Relaxed surfaces of HfSi (Pnma)

Miller indices refer to the conventional cell with roughly a = 6.9 Å, b = 3.8 Å, c = 5.2 Å. A slab's termination, or an adsorbate's site, needn't be the most stable one. Unless it was free, the lattice is the bulk crystal's, which may come from another functional.

A (101) slab (12 Hf and 12 Si atoms), relaxed in r2SCAN with the first 12 atoms held:
24
Lattice="3.7717 0 0 0 8.6306 0 0 0 26.4313" pbc="T T F"
Si 2.829 1.47 6.289
Hf 0.943 8.06 6.445
Si 0.943 5.321 6.507
Si 2.829 6.5 7.453
Si 0.943 1.798 7.784
Hf 2.829 3.744 7.912
Hf 2.829 0.182 8.968
Hf 0.943 6.132 9.372
Hf 0.943 2.603 10.409
Si 2.829 4.542 10.478
Si 0.943 8.387 10.836
Si 2.829 1.107 11.635
Si 0.943 4.966 11.988
Hf 2.829 6.901 12.074
Hf 2.829 3.378 13.091
Hf 0.943 0.652 13.563
Hf 0.943 5.775 14.58
Si 2.829 7.699 14.696
Si 0.943 2.95 14.976
Si 2.829 4.242 15.737
Hf 2.829 1.478 16.153
Si 0.943 8.124 16.318
Hf 2.829 6.413 17.204
Hf 0.943 4.021 17.543

A (101) slab (12 Hf and 12 Si atoms), relaxed in r2SCAN with the first 12 atoms held:
24
Lattice="3.7717 0 0 0 8.6306 0 0 0 26.4313" pbc="T T F"
Hf 0.943 4.023 6.385
Hf 2.829 6.419 6.735
Si 0.943 8.122 7.633
Hf 2.829 1.471 7.782
Si 2.829 4.24 8.19
Si 0.943 2.943 8.949
Si 2.829 7.702 9.255
Hf 0.943 5.773 9.353
Hf 0.943 0.657 10.409
Hf 2.829 3.371 10.823
Si 0.943 4.952 11.938
Hf 2.829 6.891 11.869
Si 2.829 1.108 12.305
Si 0.943 8.386 13.088
Si 2.829 4.546 13.466
Hf 0.943 2.601 13.561
Hf 0.943 6.136 14.566
Hf 2.829 0.178 14.968
Hf 2.829 3.74 16.032
Si 0.943 1.789 16.166
Si 2.829 6.497 16.486
Si 0.943 5.317 17.431
Hf 0.943 8.053 17.498
Si 2.829 1.464 17.656

A (101) slab with H added as an adsorbate (1 H, 24 Hf and 24 Si atoms), relaxed in r2SCAN with the first 24 atoms held:
49
Lattice="7.5434 0 0 0 8.6306 0 0 0 26.4313" pbc="T T F"
Si 2.829 1.47 6.289
Si 6.6 1.47 6.289
Hf 0.943 8.06 6.445
Hf 4.715 8.06 6.445
Si 0.943 5.321 6.507
Si 4.715 5.321 6.507
Si 2.829 6.5 7.453
Si 6.6 6.5 7.453
Si 0.943 1.798 7.784
Si 4.715 1.798 7.784
Hf 2.829 3.744 7.912
Hf 6.6 3.744 7.912
Hf 2.829 0.182 8.968
Hf 6.6 0.182 8.968
Hf 0.943 6.132 9.372
Hf 4.715 6.132 9.372
Hf 0.943 2.603 10.409
Hf 4.715 2.603 10.409
Si 2.829 4.542 10.478
Si 6.6 4.542 10.478
Si 0.943 8.387 10.836
Si 4.715 8.387 10.836
Si 2.829 1.107 11.635
Si 6.6 1.107 11.635
Si 0.944 4.966 11.99
Si 4.714 4.966 11.99
Hf 2.829 6.902 12.076
Hf 6.6 6.902 12.077
Hf 2.829 3.377 13.1
Hf 6.6 3.377 13.091
Hf 0.941 0.657 13.563
Hf 4.717 0.657 13.563
Hf 0.952 5.782 14.578
Hf 4.705 5.782 14.578
Si 2.829 7.709 14.694
Si 6.6 7.702 14.693
Si 0.95 2.948 14.979
Si 4.708 2.948 14.979
Si 6.6 4.254 15.694
Si 2.829 4.238 15.755
Hf 2.829 1.473 16.164
Hf 6.6 1.487 16.175
Si 0.939 8.122 16.34
Si 4.719 8.122 16.34
Hf 2.829 6.41 17.205
Hf 6.6 6.403 17.211
Hf 0.893 4.027 17.545
Hf 4.764 4.027 17.545
H 6.6 4.778 18.48

A (101) slab with H added as an adsorbate (1 H, 24 Hf and 24 Si atoms), relaxed in r2SCAN with the first 24 atoms held:
49
Lattice="7.5434 0 0 0 8.6306 0 0 0 26.4313" pbc="T T F"
Si 2.829 1.47 6.289
Si 6.6 1.47 6.289
Hf 0.943 8.06 6.445
Hf 4.715 8.06 6.445
Si 0.943 5.321 6.507
Si 4.715 5.321 6.507
Si 2.829 6.5 7.453
Si 6.6 6.5 7.453
Si 0.943 1.798 7.784
Si 4.715 1.798 7.784
Hf 2.829 3.744 7.912
Hf 6.6 3.744 7.912
Hf 2.829 0.182 8.968
Hf 6.6 0.182 8.968
Hf 0.943 6.132 9.372
Hf 4.715 6.132 9.372
Hf 0.943 2.603 10.409
Hf 4.715 2.603 10.409
Si 2.829 4.542 10.478
Si 6.6 4.542 10.478
Si 0.943 8.387 10.836
Si 4.715 8.387 10.836
Si 2.829 1.107 11.635
Si 6.6 1.107 11.635
Si 0.943 4.966 11.988
Si 4.715 4.971 11.987
Hf 2.827 6.902 12.075
Hf 6.602 6.902 12.075
Hf 2.833 3.382 13.091
Hf 6.596 3.382 13.091
Hf 0.943 0.645 13.561
Hf 4.715 0.657 13.568
Hf 0.943 5.78 14.576
Hf 4.715 5.776 14.584
Si 2.833 7.702 14.698
Si 6.596 7.702 14.698
Si 0.943 2.952 14.974
Si 4.715 2.955 14.978
Si 2.83 4.246 15.734
Si 6.6 4.246 15.734
Hf 2.836 1.488 16.163
Hf 6.593 1.488 16.163
Si 0.943 8.151 16.281
Si 4.715 8.129 16.382
Hf 2.786 6.415 17.211
Hf 6.643 6.415 17.211
Hf 0.943 4.001 17.521
Hf 4.715 4.044 17.541
H 0.943 5.92 18.253
